Relaxed structures: F-43m CdSe(110) on Fm-3m GeTe(110)

1 cell of CdSe(110) on 1 of GeTe(110), with [1-10] along [1-10]; the film is strained by −2.7% and −2.7% in the plane and +2.9% along its normal. The learned potential PET-MAD placed the film on the substrate, for up to three pairs of terminations. DFT then relaxed up to 6 Å on each side of the interface, with the rest of the substrate held and the rest of the film rigid, and the same atoms of each slab alone.

The interface (11 Cd, 11 Ge, 11 Se and 11 Te atoms), relaxed in r2SCAN+rVV10:
44
Lattice="4.2036 0 0 0 5.9447 0 0 0 60.48" pbc="T T F"
Te 0.003 2.885 7.308
Ge 0.003 0.172 7.601
Ge 2.106 3.04 9.195
Te 2.105 5.878 9.437
Te 0 2.919 11.638
Ge 0.002 0.193 11.721
Te 2.102 0 13.674
Ge 2.102 2.972 13.674
Ge 0 0 15.775
Te 0 2.972 15.775
Te 2.102 0 17.877
Ge 2.102 2.972 17.877
Ge 0 0 19.979
Te 0 2.972 19.979
Te 2.102 0 22.081
Ge 2.102 2.972 22.081
Ge 4.202 5.766 24.07
Te 0 3.005 24.16
Te 2.101 0.035 26.322
Ge 2.101 2.857 26.42
Ge 4.2 5.806 28.23
Te 0 3.07 28.37
Se 2.108 0.183 30.591
Cd 0.006 1.746 30.988
Cd 2.109 4.882 32.884
Se 0.007 3.311 33.048
Se 2.113 0.286 35.172
Cd 0.012 1.845 35.228
Se 0.011 3.29 37.417
Cd 2.112 4.85 37.417
Se 2.113 0.318 39.639
Cd 0.011 1.878 39.64
Se 0.011 3.29 41.862
Cd 2.112 4.85 41.863
Se 2.113 0.318 44.085
Cd 0.011 1.878 44.086
Se 0.011 3.29 46.308
Cd 2.112 4.85 46.309
Cd 0.015 1.83 48.474
Se 2.116 0.266 48.571
Se 0.015 3.289 50.669
Cd 2.117 4.856 50.882
Cd 0.017 1.404 52.418
Se 2.119 0.144 53.183

The strained slab of F-43m CdSe(110) alone (11 Cd and 11 Se atoms), relaxed in r2SCAN+rVV10:
22
Lattice="4.2036 0 0 0 5.9447 0 0 0 35.84" pbc="T T F"
Se 2.119 0.141 6.6
Cd 0.017 1.401 7.366
Cd 2.118 4.853 8.902
Se 0.015 3.286 9.114
Se 2.116 0.263 11.211
Cd 0.015 1.828 11.307
Se 0.011 3.288 13.474
Cd 2.113 4.849 13.475
Se 2.113 0.316 15.697
Cd 0.011 1.876 15.698
Se 0.011 3.288 17.919
Cd 2.113 4.849 17.921
Se 2.113 0.316 20.142
Cd 0.011 1.876 20.143
Se 0.011 3.288 22.365
Cd 2.113 4.849 22.366
Cd 0.016 1.829 24.531
Se 2.116 0.264 24.628
Se 0.015 3.287 26.726
Cd 2.118 4.854 26.939
Cd 0.017 1.402 28.475
Se 2.119 0.142 29.24
